Relaxed crystal structures

Al2(B3O7)(OH) (Pnma), relaxed in r2SCAN:
{"group": "Pnma", "cell": {"a": 7.526, "b": 10.529, "c": 8.831}, "sites": [["Al", "8d", 0.0603, 0.1147, 0.067], ["H", "4c", 0.3255, 0.25, 0.3126], ["B", "4c", 0.2674, 0.25, 0.8356], ["B", "8d", 0.2442, 0.0187, 0.7964], ["O", "4c", 0.178, 0.25, 0.9699], ["O", "4c", 0.4252, 0.25, 0.3815], ["O", "8d", 0.1179, 0.007, 0.9104], ["O", "8d", 0.1858, 0.6386, 0.2659], ["O", "8d", 0.2055, 0.0824, 0.2168]]}

Ac2GaAlO6 (Fm-3m), relaxed in PBEsol:
{"group": "Fm-3m", "cell": {"a": 7.77}, "sites": [["Ac", "8c", 0.25, 0.25, 0.25], ["Al", "4a", 0, 0, 0], ["Ga", "4b", 0.5, 0.5, 0.5], ["O", "24e", 0.2456, 0, 0]]}

Ac2GaAlO6 (P21/m), relaxed in r2SCAN:
{"group": "P2_1/m", "cell": {"a": 4.878, "b": 5.389, "c": 10.58, "beta": 89.8}, "sites": [["Ac", "2e", 0.9225, 0.25, 0.3872], ["Ac", "2e", 0.082, 0.25, 0.8923], ["Al", "2e", 0.4769, 0.25, 0.1504], ["Ga", "2e", 0.5281, 0.25, 0.6481], ["O", "2e", 0.1187, 0.25, 0.1478], ["O", "2e", 0.9026, 0.25, 0.6468], ["O", "2e", 0.631, 0.25, 1.0017], ["O", "2e", 0.376, 0.25, 0.4918], ["O", "4f", 0.6033, 0.0037, 0.2465]]}
